Relaxed point defects in Cu2CdSnTe2Se2 (Fmm2)

Each is one defect in a periodic cell, named by the atoms that it adds and removes. Nearby atoms may have rearranged, and its site needn't be the most stable one. Unless it was free, the lattice is the bulk crystal's, which may come from another functional.

Se in place of one Cd atom (Cd5Cu12Se13Sn6Te12, charge +2), loosely relaxed in r2SCAN+rVV10:
48
Lattice="-4.2546 8.5413 5.9196 -4.2546 8.5413 -5.9196 -8.5093 -8.5413 0" pbc="T T T"
Se -10.71 4.268 -4.794
Se -6.362 4.261 -4.828
Sn -4.303 4.323 -3.254
Sn -8.511 0.033 -3.224
Sn -12.784 4.245 -3.226
Cd -8.526 4.321 -3.247
Sn -8.52 8.56 -3.174
Se -12.729 0 -2.832
Te -8.489 2.166 -1.459
Te -8.53 -2.102 -1.449
Te -4.299 2.26 -1.38
Te -12.711 6.317 -1.369
Te -8.455 6.427 -1.42
Te -8.455 10.693 -1.414
Te -12.707 2.104 -1.286
Te -4.248 6.436 -1.282
Cu -2.145 2.077 -0.061
Cu -14.869 6.402 -0.058
Cu -10.607 -2.145 0.046
Cu -6.441 -2.124 0.004
Cu -2.17 -2.118 -0.028
Cu -10.547 2.109 0.044
Cu -6.419 2.105 0.031
Cu -10.573 6.417 0.021
Cu -14.866 10.663 -0.004
Cu -10.596 10.651 -0.023
Cu -6.389 6.415 0.092
Cu -6.37 10.626 0.078
Se -2.331 -0.003 1.042
Se -14.734 8.524 1.026
Se -10.602 -4.317 1.122
Se -6.448 12.811 1.135
Se -10.687 -0.02 1.201
Se -6.347 -0.014 1.168
Se -10.566 4.258 1.155
Se -6.46 4.255 1.167
Se -10.664 8.536 1.16
Se -6.33 8.527 1.25
Cd -8.511 -0.042 2.748
Cd -12.767 4.3 2.674
Cd -4.268 4.286 2.694
Sn -12.754 0.027 2.808
Sn -8.524 4.271 2.772
Cd -8.552 8.597 2.759
Te -8.486 2.127 4.525
Te -12.746 2.187 4.508
Te -8.565 6.413 4.525
Te -4.267 6.408 4.508

Te in place of one Cu atom (Cd6Cu11Se12Sn6Te13, charge +3), relaxed in r2SCAN+rVV10:
48
Lattice="-4.2546 8.5413 5.9196 -4.2546 8.5413 -5.9196 -8.5093 -8.5413 0" pbc="T T T"
Cu -6.35 6.349 -5.853
Te -10.406 2.141 -5.704
Se -6.305 4.242 -4.697
Se -6.556 8.483 -4.724
Cd -4.349 8.474 -3.259
Sn -12.847 4.312 -3.152
Cd -8.525 4.372 -3.207
Sn -8.525 -0.003 -3.146
Sn -4.237 4.273 -3.133
Sn -8.601 8.551 -3.12
Te -12.733 2.105 -1.5
Te -8.533 2.188 -1.454
Te -8.51 -2.115 -1.396
Te -4.242 2.121 -1.402
Te -12.704 6.414 -1.402
Te -4.201 6.404 -1.399
Te -8.433 10.711 -1.408
Te -8.465 6.448 -1.35
Cu -6.364 -1.776 -0.139
Cu -6.412 2.239 -0.07
Cu -14.842 6.041 -0.137
Cu -10.611 -2.121 0.025
Cu -10.65 2.108 -0.044
Cu -10.6 6.359 0.011
Cu -6.31 6.403 -0.008
Cu -6.315 10.54 -0.022
Cu -10.427 10.641 0.15
Cu -2.28 2.117 0.196
Se -10.639 4.207 1.126
Se -6.502 4.304 1.146
Se -10.64 -4.242 1.183
Se -6.483 -3.777 1.198
Se -10.754 0.019 1.153
Se -6.39 0.182 1.186
Se -14.853 8.058 1.166
Se -10.721 8.48 1.176
Se -6.324 8.475 1.181
Se -6.444 12.621 1.188
Cd -8.611 -0.068 2.65
Cd -12.776 4.329 2.689
Cd -4.347 4.306 2.688
Sn -8.586 4.393 2.701
Cd -8.53 8.536 2.684
Sn -4.286 8.504 2.78
Te -8.111 2.158 4.42
Te -13.049 2.159 4.547
Te -8.446 6.438 4.549
Te -4.258 6.393 4.55

Te in place of one Cu atom (Cd6Cu11Se12Sn6Te13, charge +1), relaxed in r2SCAN+rVV10:
48
Lattice="-4.2546 8.5413 5.9196 -4.2546 8.5413 -5.9196 -8.5093 -8.5413 0" pbc="T T T"
Cu -6.375 6.363 -5.89
Te -10.352 2.068 -4.847
Se -6.536 8.531 -4.825
Se -6.319 4.243 -4.745
Se -10.621 -0.66 -4.562
Se -10.618 4.857 -4.594
Sn -4.257 4.258 -3.156
Sn -12.797 4.398 -3.211
Cd -4.424 8.439 -3.248
Sn -8.571 8.538 -3.175
Sn -8.502 -0.012 -3.108
Cd -8.409 4.289 -3.08
Te -12.73 2.145 -1.573
Te -8.508 10.712 -1.47
Te -8.466 -2.185 -1.399
Te -4.21 2.137 -1.404
Te -4.236 6.374 -1.36
Te -12.764 6.473 -1.407
Te -8.472 2.121 -1.306
Te -8.497 6.467 -1.349
Cu -6.316 -1.758 -0.164
Cu -14.925 6.064 -0.218
Cu -2.001 2.096 -0.141
Cu -6.363 10.605 -0.11
Cu -10.588 -2.159 -0.012
Cu -10.687 2.111 -0.043
Cu -6.318 2.251 0.011
Cu -10.658 6.409 0.013
Cu -6.355 6.385 0.006
Cu -10.581 10.664 -0.009
Se -10.557 -4.324 1.073
Se -10.769 -0.012 1.11
Se -10.674 4.241 1.088
Se -6.354 8.524 1.087
Se -6.422 0.173 1.237
Se -6.519 4.317 1.193
Se -10.735 8.53 1.152
Se -6.469 12.656 1.162
Cd -4.253 4.273 2.582
Cd -8.53 8.606 2.635
Cd -8.673 0.095 2.725
Cd -12.81 4.221 2.701
Sn -8.651 4.325 2.731
Sn -4.325 8.525 2.701
Te -12.61 2.056 4.44
Te -4.312 6.365 4.433
Te -8.441 6.483 4.452
Te -8.522 2.215 4.649

Te in place of one Cd atom (Cd5Cu12Se12Sn6Te13, charge +2), relaxed in r2SCAN+rVV10:
48
Lattice="-4.2546 8.5413 5.9196 -4.2546 8.5413 -5.9196 -8.5093 -8.5413 0" pbc="T T T"
Se -10.715 4.267 -4.783
Se -6.353 4.269 -4.804
Sn -8.434 0.028 -3.176
Sn -12.784 4.291 -3.214
Cd -8.531 4.312 -3.244
Sn -4.29 4.264 -3.236
Te -4.313 8.523 -3.137
Sn -8.622 8.561 -3.135
Te -8.519 -2.115 -1.43
Te -8.487 2.172 -1.439
Te -4.292 2.222 -1.363
Te -12.699 6.353 -1.367
Te -8.462 6.418 -1.41
Te -8.448 10.705 -1.406
Te -12.72 2.146 -1.302
Te -4.249 6.374 -1.285
Cu -2.127 2.111 -0.059
Cu -10.602 -2.145 0.049
Cu -6.431 -2.133 0.017
Cu -10.563 2.104 0.032
Cu -6.417 2.114 0.039
Cu -14.85 6.408 -0.044
Cu -10.572 6.41 0.032
Cu -10.566 10.662 0
Cu -6.391 6.403 0.092
Cu -6.368 10.631 0.083
Se -2.447 -0.003 1.02
Se -14.634 8.55 1.012
Se -10.612 -4.31 1.143
Se -6.445 12.818 1.142
Se -10.722 -0.018 1.193
Se -6.39 -0.013 1.166
Se -10.572 4.25 1.156
Se -6.472 4.251 1.181
Se -10.633 8.537 1.166
Se -6.328 8.52 1.239
Cd -8.552 -0.024 2.733
Cd -12.765 4.288 2.686
Cd -4.288 4.305 2.707
Sn -12.769 0.028 2.811
Sn -8.53 4.268 2.776
Cd -8.523 8.574 2.771
Te -8.434 2.128 4.515
Te -12.726 2.175 4.531
Te -8.562 6.397 4.531
Te -4.248 6.423 4.531
Cu -10.56 2.158 5.882
Cu -6.416 6.403 5.883

Cu in place of one Se atom (Cd6Cu13Se11Sn6Te12, charge +1), relaxed in r2SCAN+rVV10:
48
Lattice="-4.2546 8.5413 5.9196 -4.2546 8.5413 -5.9196 -8.5093 -8.5413 0" pbc="T T T"
Se -10.628 -0.043 -4.79
Se -10.667 4.2 -4.742
Se -6.335 4.278 -4.724
Se -6.484 8.49 -4.704
Cd -8.523 4.315 -3.158
Cd -4.276 8.565 -3.213
Sn -8.607 0.049 -3.142
Sn -12.697 4.259 -3.105
Sn -4.245 4.309 -3.134
Sn -8.555 8.558 -3.09
Te -12.808 6.503 -1.498
Te -4.213 2.148 -1.408
Te -8.468 -2.032 -1.259
Te -12.737 2.109 -1.301
Te -8.422 2.146 -1.287
Te -8.513 6.429 -1.334
Te -4.272 6.442 -1.315
Te -8.473 10.686 -1.337
Cu -10.615 -2.489 -0.066
Cu -10.569 2.421 -0.057
Cu -14.936 6.364 -0.072
Cu -2.094 2.024 -0.016
Cu -10.719 6.472 -0.015
Cu -10.637 10.693 0.023
Cu -10.62 14.925 0.015
Cu -6.289 -2.181 0.083
Cu -6.261 2.122 0.085
Cu -6.401 6.436 0.099
Cu -6.374 10.624 0.119
Cu -10.66 -0.031 0.552
Se -6.32 -0.03 1.185
Se -6.465 4.264 1.196
Se -10.768 8.574 1.22
Se -6.448 12.821 1.186
Se -10.54 -4.449 1.252
Se -10.677 4.381 1.264
Se -6.258 8.525 1.283
Cd -8.763 0.044 2.417
Sn -12.426 0.002 2.51
Cd -8.54 8.551 2.695
Sn -8.537 4.267 2.788
Cd -4.289 4.277 2.77
Cd -12.87 4.306 2.853
Te -12.748 2.038 4.443
Te -8.499 2.064 4.447
Te -4.275 6.503 4.433
Te -8.48 6.413 4.52
Cu -10.634 2.096 5.859

Cu in place of one Se atom (Cd6Cu13Se11Sn6Te12, charge -1), loosely relaxed in r2SCAN+rVV10:
48
Lattice="-4.2546 8.5413 5.9196 -4.2546 8.5413 -5.9196 -8.5093 -8.5413 0" pbc="T T T"
Se -10.675 -0.079 -4.775
Se -10.72 4.181 -4.734
Se -6.429 8.375 -4.709
Cd -8.483 4.309 -3.29
Sn -8.626 0.014 -3.158
Sn -4.406 4.73 -3.23
Sn -8.561 8.514 -3.16
Cd -4.277 8.514 -3.106
Sn -12.676 4.3 -2.998
Te -12.792 6.69 -1.658
Te -8.366 -2.126 -1.368
Te -8.376 2.17 -1.399
Te -4.19 2.458 -1.4
Te -8.476 6.382 -1.384
Te -8.432 10.632 -1.39
Te -12.594 2.119 -1.23
Te -4.102 6.773 -0.845
Cu -14.84 6.357 -0.148
Cu -10.753 6.406 -0.12
Cu -10.658 10.506 -0.144
Cu -10.4 -2.645 -0.049
Cu -2.137 1.945 0.036
Cu -6.25 2.108 0.035
Cu -10.644 14.793 -0.04
Cu -6.276 -2.177 0.137
Cu -6.311 10.62 0.084
Cu -10.374 2.152 0.159
Cu -6.438 6.473 0.186
Cu -11.09 -0.184 0.491
Se -10.695 12.616 0.984
Se -6.48 12.827 1.111
Se -6.384 -0.009 1.215
Se -10.657 4.305 1.192
Se -6.523 4.263 1.214
Se -10.795 8.493 1.198
Se -10.496 -4.535 1.338
Se -6.536 8.595 1.367
Cd -9.116 0.444 2.063
Sn -12.667 -0.035 2.501
Cd -12.918 4.246 2.721
Cd -4.312 4.256 2.737
Sn -8.59 4.354 2.815
Cd -8.717 8.81 2.853
Te -12.82 2.026 4.43
Te -8.571 2.077 4.398
Te -4.26 6.456 4.44
Te -8.514 6.517 4.517
Cu -10.697 2.053 5.85

Cu in place of one Se atom (Cd6Cu13Se11Sn6Te12, charge -3), loosely relaxed in r2SCAN+rVV10:
48
Lattice="-4.2546 8.5413 5.9196 -4.2546 8.5413 -5.9196 -8.5093 -8.5413 0" pbc="T T T"
Se -10.68 -0.083 -4.754
Se -10.721 4.162 -4.721
Se -6.399 8.461 -4.722
Cd -8.462 4.302 -3.338
Sn -4.453 4.75 -3.292
Sn -8.521 8.503 -3.177
Sn -8.614 -0.027 -3.147
Cd -4.286 8.337 -3.056
Sn -12.672 4.172 -2.914
Te -12.707 6.589 -1.58
Te -8.356 -2.216 -1.467
Te -8.333 2.166 -1.443
Te -4.203 2.466 -1.394
Te -8.407 6.366 -1.404
Te -8.51 10.659 -1.443
Te -12.668 1.917 -1.114
Te -3.957 6.656 -0.798
Cu -10.789 10.487 -0.265
Cu -14.827 6.368 -0.169
Cu -10.652 6.417 -0.071
Cu -10.374 2.314 -0.011
Cu -10.591 14.853 -0.028
Cu -6.303 -2.208 0.106
Cu -6.253 2.121 0.085
Cu -2.149 2.125 0.112
Cu -6.459 10.578 0.107
Cu -6.342 6.497 0.167
Cu -10.146 -2.112 0.35
Cu -11.277 0.057 0.458
Se -10.736 12.592 0.899
Se -6.482 12.82 1.061
Se -6.324 -0.038 1.201
Se -10.621 4.327 1.201
Se -6.512 4.277 1.226
Se -10.799 8.52 1.189
Se -10.464 -4.3 1.36
Se -6.698 8.555 1.395
Cd -9.154 -0.082 1.908
Sn -12.776 0.182 2.491
Cd -12.925 4.174 2.66
Cd -4.271 4.355 2.736
Sn -8.568 4.244 2.835
Cd -8.801 8.756 2.951
Te -8.639 1.844 4.207
Te -4.255 6.573 4.412
Te -12.841 2.134 4.55
Te -8.501 6.419 4.541
Cu -10.624 2.041 5.835

Cu in place of one Se atom (Cd6Cu13Se11Sn6Te12, charge -2, atomic moments summing to 0.7 μB), loosely relaxed in r2SCAN+rVV10:
48
Lattice="-4.2546 8.5413 5.9196 -4.2546 8.5413 -5.9196 -8.5093 -8.5413 0" pbc="T T T"
Se -10.67 -0.082 -4.774
Se -10.739 4.181 -4.725
Se -6.415 8.388 -4.692
Cd -8.485 4.31 -3.313
Sn -4.418 4.748 -3.258
Sn -8.549 8.519 -3.158
Sn -8.62 0.003 -3.149
Cd -4.262 8.503 -3.09
Sn -12.702 4.298 -2.984
Te -12.783 6.695 -1.667
Te -8.335 -2.167 -1.416
Te -8.361 2.182 -1.431
Te -4.19 2.471 -1.399
Te -8.469 6.379 -1.397
Te -8.451 10.637 -1.398
Te -12.592 2.114 -1.215
Te -4.078 6.777 -0.831
Cu -10.686 10.484 -0.169
Cu -10.361 -2.619 -0.064
Cu -14.819 6.35 -0.145
Cu -10.744 6.399 -0.121
Cu -2.141 1.957 0.047
Cu -6.248 2.117 0.047
Cu -10.639 14.805 -0.011
Cu -6.28 -2.178 0.147
Cu -6.333 10.618 0.078
Cu -10.353 2.133 0.151
Cu -6.43 6.484 0.184
Cu -11.112 -0.175 0.515
Se -10.712 12.594 0.969
Se -6.46 12.821 1.105
Se -6.363 -0.007 1.218
Se -10.634 4.297 1.18
Se -6.52 4.275 1.214
Se -10.797 8.483 1.197
Se -10.516 -4.503 1.343
Se -6.597 8.596 1.365
Cd -9.117 0.438 2.006
Sn -12.706 -0.019 2.518
Cd -12.894 4.2 2.7
Cd -4.315 4.29 2.75
Sn -8.585 4.349 2.823
Cd -8.74 8.805 2.881
Te -8.587 2.046 4.368
Te -12.829 2.043 4.47
Te -8.508 6.507 4.535
Te -4.269 6.466 4.48
Cu -10.688 2.056 5.855

Cu in place of one Te atom (Cd6Cu13Se12Sn6Te11, charge +1), relaxed in r2SCAN+rVV10:
48
Lattice="-4.2546 8.5413 5.9196 -4.2546 8.5413 -5.9196 -8.5093 -8.5413 0" pbc="T T T"
Cu -10.597 2.124 -5.724
Se -10.659 -0.058 -4.774
Se -10.762 4.28 -4.789
Se -6.323 4.256 -4.8
Se -6.432 8.486 -4.779
Sn -8.532 -0.036 -3.197
Cd -8.505 4.273 -3.238
Sn -4.26 4.306 -3.185
Sn -8.521 8.576 -3.153
Cd -4.301 8.56 -3.168
Sn -12.779 4.279 -3.12
Te -4.13 2.114 -1.489
Te -8.533 -2.224 -1.433
Te -8.417 2.105 -1.425
Te -12.728 2.154 -1.367
Te -12.733 6.443 -1.43
Te -8.496 6.419 -1.4
Te -4.24 6.407 -1.377
Te -8.52 10.751 -1.43
Cu -6.394 -2.126 -0.064
Cu -10.692 10.659 -0.052
Cu -10.616 -2.082 0.033
Cu -10.536 2.107 -0.021
Cu -6.254 2.096 -0.036
Cu -10.633 6.35 0.013
Cu -14.867 6.351 -0.045
Cu -6.366 6.385 0.033
Cu -6.401 10.662 0.008
Cu -2.232 2.122 0.187
Se -10.53 -4.274 1.128
Se -6.309 -0.027 1.13
Se -6.462 4.222 1.135
Se -10.731 8.522 1.125
Se -10.769 0.036 1.208
Se -10.632 4.215 1.191
Se -6.242 8.546 1.188
Se -6.415 12.79 1.184
Cd -8.532 0.008 2.625
Cd -8.495 8.512 2.594
Sn -8.531 4.282 2.739
Cd -4.278 4.399 2.672
Cd -12.788 3.992 2.819
Sn -12.775 0.429 2.921
Te -4.198 6.577 4.445
Te -8.611 2.125 4.475
Te -8.491 6.417 4.481
Cu -12.814 2.183 4.823
Cu -6.319 6.362 5.822

Cu in place of one Te atom (Cd6Cu13Se12Sn6Te11, charge -1), loosely relaxed in r2SCAN+rVV10:
48
Lattice="-4.2546 8.5413 5.9196 -4.2546 8.5413 -5.9196 -8.5093 -8.5413 0" pbc="T T T"
Cu -10.712 2.198 -5.835
Se -10.65 0.058 -4.785
Se -6.28 4.283 -4.828
Se -6.416 8.546 -4.788
Se -10.749 4.336 -4.681
Cd -8.417 4.306 -3.224
Sn -4.198 4.291 -3.219
Sn -8.534 8.604 -3.195
Cd -4.275 8.567 -3.187
Sn -8.561 -0.057 -3.146
Sn -12.781 4.33 -3.011
Te -8.487 -2.435 -1.625
Te -8.538 10.787 -1.464
Te -12.758 2.141 -1.35
Te -4.128 2.141 -1.441
Te -8.481 2.159 -1.437
Te -8.521 6.449 -1.414
Te -4.207 6.389 -1.401
Te -12.733 6.503 -1.343
Cu -8.521 -5.023 -0.188
Cu -10.5 -2.171 -0.092
Cu -6.456 -2.124 -0.105
Cu -6.318 2.11 -0.075
Cu -10.699 10.667 -0.058
Cu -10.584 2.116 0.009
Cu -6.369 6.349 -0.049
Cu -6.443 10.679 0.014
Cu -2.106 2.162 0.108
Cu -10.625 6.34 0.099
Cu -14.872 6.378 0.06
Se -10.697 -0.065 1.091
Se -6.349 -0.019 1.107
Se -6.474 4.234 1.132
Se -6.352 8.479 1.103
Se -10.559 -4.255 1.228
Se -10.725 8.558 1.162
Se -14.808 4.227 1.266
Se -10.712 4.188 1.275
Cd -8.565 0.031 2.632
Cd -8.507 8.536 2.639
Sn -12.79 0.479 2.712
Sn -8.568 4.281 2.719
Cd -4.37 4.51 2.756
Cd -12.748 3.364 3.17
Te -8.629 2.156 4.497
Te -8.492 6.407 4.505
Te -4.163 6.708 4.451
Cu -6.298 6.432 5.814

Cu in place of one Te atom (Cd6Cu13Se12Sn6Te11, charge -3), loosely relaxed in r2SCAN+rVV10:
48
Lattice="-4.2546 8.5413 5.9196 -4.2546 8.5413 -5.9196 -8.5093 -8.5413 0" pbc="T T T"
Se -10.601 0.115 -4.918
Se -6.357 4.352 -4.789
Se -10.661 4.412 -4.693
Sn -8.368 8.368 -3.418
Sn -4.218 4.364 -3.274
Sn -8.605 -0.049 -3.202
Cd -12.728 0.12 -3.247
Sn -12.761 4.337 -3.156
Cd -8.48 4.414 -3.116
Te -8.553 -2.333 -1.589
Te -8.573 2.144 -1.464
Te -4.281 2.209 -1.485
Te -4.287 6.475 -1.453
Te -8.554 10.566 -1.494
Te -12.803 2.211 -1.38
Te -12.751 6.444 -1.361
Te -8.672 6.442 -1.26
Cu -6.413 -6.167 -0.076
Cu -10.603 -2.018 -0.099
Cu -6.501 -2.034 -0.079
Cu -6.435 2.12 -0.064
Cu -6.432 6.396 -0.07
Cu -10.648 2.153 0.035
Cu -14.925 6.334 0.017
Cu -10.62 10.701 0.012
Cu -6.49 10.762 0.034
Cu -2.312 2.303 0.081
Cu -10.734 6.287 0.234
Se -1.53 0.154 0.574
Se -10.537 -4.164 1.087
Se -6.446 4.261 1.089
Se -6.39 8.522 1.085
Se -10.822 0.025 1.175
Se -6.502 0.036 1.171
Se -10.75 8.548 1.192
Se -14.815 4.274 1.318
Se -10.728 4.15 1.42
Cd -4.244 4.129 2.636
Cd -8.51 8.559 2.639
Cd -8.647 0.027 2.671
Sn -8.479 4.329 2.718
Sn -12.923 0.34 2.861
Cd -12.064 3.434 3.794
Te -4.11 6.351 4.251
Te -8.498 2.199 4.496
Te -8.514 6.458 4.531
Cu -12.783 1.438 5.221
Cu -6.228 6.388 5.667

Cu in place of one Cd atom (Cd5Cu13Se12Sn6Te12, charge -1), relaxed in r2SCAN+rVV10:
48
Lattice="-4.2546 8.5413 5.9196 -4.2546 8.5413 -5.9196 -8.5093 -8.5413 0" pbc="T T T"
Cu -10.637 2.085 -5.863
Cu -6.34 6.453 -5.859
Se -10.731 4.253 -4.726
Se -6.318 4.262 -4.736
Se -10.768 -0.01 -4.646
Se -6.277 8.533 -4.614
Sn -8.621 0.016 -3.175
Cd -8.529 4.298 -3.205
Sn -8.441 8.557 -3.169
Cu -4.262 8.557 -3.229
Sn -12.806 4.225 -3.121
Sn -4.251 4.341 -3.122
Te -12.756 1.977 -1.533
Te -4.239 6.591 -1.527
Te -8.496 -2.118 -1.407
Te -8.49 2.141 -1.388
Te -4.204 2.166 -1.391
Te -12.769 6.411 -1.397
Te -8.489 6.434 -1.379
Te -8.477 10.696 -1.4
Cu -10.685 2.093 -0.054
Cu -6.363 -2.173 -0.002
Cu -10.68 -2.144 -0.05
Cu -6.343 2.122 0.006
Cu -10.644 6.378 0.014
Cu -6.297 6.4 -0.039
Cu -14.885 6.457 0.041
Cu -10.606 10.666 0.004
Cu -6.309 10.662 -0.026
Cu -2.099 2.066 0.061
Se -10.589 -4.282 1.149
Se -10.604 4.22 1.146
Se -10.714 -0.022 1.171
Se -6.29 -0.028 1.166
Se -6.463 4.267 1.159
Se -10.76 8.525 1.179
Se -6.339 8.525 1.17
Se -6.464 12.806 1.151
Cd -8.501 0.015 2.693
Cd -12.795 4.29 2.686
Cd -4.271 4.296 2.687
Cd -8.558 8.573 2.702
Sn -8.541 4.294 2.768
Sn -4.274 8.566 2.768
Te -8.503 2.144 4.535
Te -12.748 2.158 4.522
Te -8.462 6.437 4.539
Te -4.234 6.426 4.511

Cu in place of one Sn atom (Cd6Cu13Se12Sn5Te12, charge -3), loosely relaxed in r2SCAN+rVV10:
48
Lattice="-4.2546 8.5413 5.9196 -4.2546 8.5413 -5.9196 -8.5093 -8.5413 0" pbc="T T T"
Se -10.595 -0.027 -4.78
Se -10.72 4.235 -4.75
Se -6.482 8.536 -4.752
Se -6.352 4.247 -4.75
Sn -12.798 4.284 -3.153
Cd -8.544 4.327 -3.207
Sn -4.263 4.306 -3.159
Cd -4.28 8.563 -3.228
Sn -8.542 0.004 -3.144
Sn -8.542 8.574 -3.137
Te -8.487 -2.177 -1.441
Te -12.748 2.144 -1.379
Te -8.481 2.165 -1.4
Te -4.23 2.154 -1.394
Te -12.748 6.439 -1.393
Te -8.442 6.444 -1.363
Te -4.218 6.436 -1.37
Te -8.464 10.739 -1.408
Cu -14.945 6.39 -0.059
Cu -6.376 -2.172 0.001
Cu -10.581 -2.086 0.045
Cu -10.608 2.027 0.032
Cu -6.354 2.133 0.024
Cu -2.054 2.137 -0.031
Cu -10.613 6.382 0.018
Cu -10.604 10.652 -0.014
Cu -10.568 14.946 -0.026
Cu -6.318 6.47 0.11
Cu -6.374 10.607 0.082
Se -10.609 -4.271 1.17
Se -10.848 -0.023 1.244
Se -6.361 -0.032 1.176
Se -10.598 4.22 1.163
Se -6.444 4.274 1.201
Se -10.696 8.529 1.202
Se -6.449 12.803 1.168
Se -6.185 8.55 1.297
Cd -8.666 0.015 2.616
Cd -8.398 8.57 2.633
Cu -12.758 0.004 2.723
Cd -12.798 4.109 2.777
Sn -8.537 4.288 2.772
Cd -4.255 4.464 2.804
Te -12.767 1.953 4.415
Te -4.259 6.627 4.442
Te -8.504 2.13 4.52
Te -8.486 6.435 4.527
Cu -10.702 2.107 5.859

Cu in place of one Sn atom (Cd6Cu13Se12Sn5Te12, charge -2, atomic moments summing to 0.8 μB), relaxed in r2SCAN+rVV10:
48
Lattice="-4.2546 8.5413 5.9196 -4.2546 8.5413 -5.9196 -8.5093 -8.5413 0" pbc="T T T"
Se -10.588 -0.029 -4.775
Se -6.347 4.258 -4.755
Se -10.723 4.232 -4.747
Se -6.485 8.54 -4.747
Sn -8.536 -0.005 -3.15
Cd -8.548 4.327 -3.203
Cd -4.278 8.564 -3.226
Sn -12.795 4.285 -3.148
Sn -4.27 4.318 -3.148
Sn -8.545 8.582 -3.139
Te -8.476 -2.184 -1.441
Te -12.743 2.144 -1.379
Te -8.491 2.148 -1.395
Te -4.237 2.161 -1.399
Te -12.746 6.431 -1.397
Te -8.46 6.449 -1.364
Te -4.208 6.44 -1.367
Te -8.468 10.751 -1.408
Cu -14.949 6.377 -0.067
Cu -6.367 -2.173 0.005
Cu -10.563 -2.089 0.042
Cu -6.36 2.134 0.023
Cu -2.059 2.135 -0.033
Cu -10.625 6.369 0.028
Cu -10.602 10.658 -0.01
Cu -10.574 14.938 -0.023
Cu -10.609 2.017 0.053
Cu -6.324 6.477 0.088
Cu -6.376 10.609 0.076
Se -10.597 -4.275 1.165
Se -6.355 -0.03 1.173
Se -10.59 4.207 1.176
Se -6.453 4.284 1.189
Se -10.699 8.53 1.195
Se -6.46 12.804 1.164
Se -10.829 -0.052 1.264
Se -6.201 8.546 1.292
Cd -8.642 0.018 2.635
Cd -8.415 8.58 2.636
Cu -12.763 0.032 2.705
Cd -12.805 4.111 2.765
Sn -8.528 4.285 2.779
Cd -4.251 4.468 2.775
Te -12.768 1.929 4.43
Te -4.258 6.658 4.442
Te -8.5 2.136 4.521
Te -8.484 6.439 4.52
Cu -10.698 2.103 5.862

Cd in place of one Se atom (Cd7Cu12Se11Sn6Te12, charge +2), relaxed in r2SCAN+rVV10:
48
Lattice="-4.2546 8.5413 5.9196 -4.2546 8.5413 -5.9196 -8.5093 -8.5413 0" pbc="T T T"
Cu -6.404 6.368 -5.873
Se -10.642 -0.052 -4.797
Se -10.685 4.21 -4.754
Se -6.345 4.261 -4.728
Se -6.465 8.493 -4.72
Sn -8.606 0.046 -3.182
Cd -8.536 4.338 -3.186
Cd -4.272 8.559 -3.215
Sn -12.723 4.266 -3.141
Sn -4.269 4.289 -3.136
Sn -8.503 8.556 -3.091
Te -4.218 2.134 -1.411
Te -12.83 6.42 -1.412
Te -8.412 -2.054 -1.334
Te -12.771 2.123 -1.339
Te -8.386 2.155 -1.34
Te -8.519 6.424 -1.342
Te -4.288 6.431 -1.345
Te -8.481 10.687 -1.348
Cu -10.587 -2.587 -0.243
Cu -10.57 2.581 -0.236
Cu -2.137 2.054 0.029
Cu -14.984 6.355 -0.039
Cu -10.706 6.451 -0.002
Cu -10.629 10.689 0.025
Cu -6.274 -2.19 0.064
Cu -6.26 2.132 0.081
Cu -6.401 6.433 0.087
Cu -6.384 10.621 0.116
Cd -10.4 0.01 0.611
Se -6.255 -0.035 1.149
Se -2.066 4.134 1.24
Se -6.473 4.265 1.179
Se -10.779 8.565 1.187
Se -6.479 12.805 1.185
Se -10.675 4.376 1.267
Se -6.328 8.521 1.272
Sn -12.61 -0.005 2.638
Cd -8.594 8.555 2.69
Cd -8.343 0.039 2.756
Cd -12.89 4.271 2.806
Sn -8.533 4.278 2.774
Cd -4.321 4.276 2.76
Te -12.806 2.067 4.488
Te -8.537 2.158 4.541
Te -8.475 6.42 4.502
Te -4.319 6.456 4.484
Cu -10.704 2.086 5.89

Cd in place of one Se atom (Cd7Cu12Se11Sn6Te12, charge -2), relaxed in r2SCAN+rVV10:
48
Lattice="-4.2546 8.5413 5.9196 -4.2546 8.5413 -5.9196 -8.5093 -8.5413 0" pbc="T T T"
Se -10.69 -0.066 -4.79
Se -10.755 4.174 -4.715
Se -6.386 8.372 -4.684
Cd -8.5 4.305 -3.31
Sn -8.635 -0.036 -3.181
Sn -4.484 4.759 -3.239
Sn -12.773 4.304 -3.061
Sn -8.468 8.505 -3.123
Cd -4.246 8.471 -3.088
Te -8.275 -2.227 -1.492
Te -8.332 2.141 -1.46
Te -12.736 6.567 -1.503
Te -4.214 2.459 -1.391
Te -8.429 6.36 -1.381
Te -8.526 10.662 -1.414
Te -12.778 2.148 -1.296
Te -4.034 6.77 -0.842
Cu -10.49 2.495 -0.306
Cu -10.327 -2.73 -0.218
Cu -10.734 10.496 -0.155
Cu -14.879 6.38 -0.131
Cu -10.651 6.391 -0.045
Cu -10.625 14.812 -0.003
Cu -6.266 -2.228 0.13
Cu -2.186 1.947 0.09
Cu -6.26 2.138 0.083
Cu -6.458 10.656 0.109
Cu -6.384 6.507 0.201
Cd -10.672 -0.093 0.609
Se -10.748 12.6 0.972
Se -6.522 12.856 1.105
Se -6.212 -0.039 1.172
Se -10.658 4.3 1.196
Se -6.533 4.279 1.202
Se -10.804 8.487 1.186
Se -2.089 4.061 1.321
Se -6.683 8.611 1.35
Cd -8.661 0.089 2.351
Sn -12.81 0.119 2.538
Cd -12.956 4.142 2.667
Sn -8.587 4.318 2.804
Cd -4.356 4.343 2.767
Cd -8.786 8.783 2.915
Te -8.615 2.06 4.397
Te -8.494 6.467 4.526
Te -4.296 6.532 4.455
Te -12.879 2.104 4.55
Cu -10.709 2.059 5.867
